Relaxed structures: P63mc ZnO(11-20) on I41/a SrWO4(001)

1 cell of ZnO(11-20) on 1 of SrWO4(001), with [0001] along [100]; the film is strained by +3.9% and −3.4% in the plane and +0.1% along its normal. The learned potential PET-MAD placed the film on the substrate, for up to three pairs of terminations. DFT then relaxed up to 6 Å on each side of the interface, with the rest of the substrate held and the rest of the film rigid, and the same atoms of each slab alone.

The strained slab of P63mc ZnO(11-20) alone (28 O and 28 Zn atoms), relaxed in r2SCAN+rVV10:
56
Lattice="5.4062 0 0 0 5.4062 0 0 0 34.56" pbc="T T F"
O 4.681 0.139 6.787
O 1.979 3.638 6.79
Zn 0.163 3.914 7.026
Zn 2.866 5.269 7.027
O 1.979 0.934 8.399
Zn 0.001 1.026 8.353
Zn 2.706 2.748 8.354
O 4.683 2.843 8.396
Zn 2.714 0.075 10.034
O 4.695 0.124 9.997
O 1.991 3.649 10
Zn 0.01 3.697 10.033
Zn 0.001 0.975 11.619
O 1.983 0.961 11.627
Zn 2.704 2.793 11.619
O 4.686 2.809 11.625
Zn 2.707 0.093 13.234
O 4.692 0.103 13.234
Zn 0.004 3.671 13.234
O 1.989 3.665 13.235
Zn 0.004 0.968 14.852
O 1.989 0.962 14.852
Zn 2.707 2.796 14.852
O 4.692 2.807 14.851
Zn 2.707 0.093 16.469
O 4.692 0.103 16.469
Zn 0.004 3.671 16.469
O 1.989 3.665 16.47
Zn 0.004 0.968 18.086
O 1.989 0.962 18.087
Zn 2.707 2.796 18.087
O 4.692 2.807 18.086
Zn 2.707 0.093 19.704
O 4.692 0.103 19.704
Zn 0.004 3.671 19.704
O 1.989 3.665 19.705
Zn 0.004 0.968 21.321
O 1.989 0.962 21.322
Zn 2.707 2.796 21.322
O 4.692 2.807 21.321
Zn 2.707 0.093 22.939
O 4.692 0.103 22.939
Zn 0.004 3.671 22.939
O 1.989 3.665 22.94
Zn 0.018 0.989 24.529
Zn 2.72 2.778 24.529
O 1.999 0.944 24.562
O 4.702 2.823 24.562
Zn 2.714 0.042 26.207
O 4.692 0.134 26.164
O 1.989 3.633 26.165
Zn 0.012 3.724 26.207
Zn 0.171 1.206 27.535
Zn 2.874 2.562 27.538
O 1.988 0.929 27.773
O 4.691 2.837 27.772
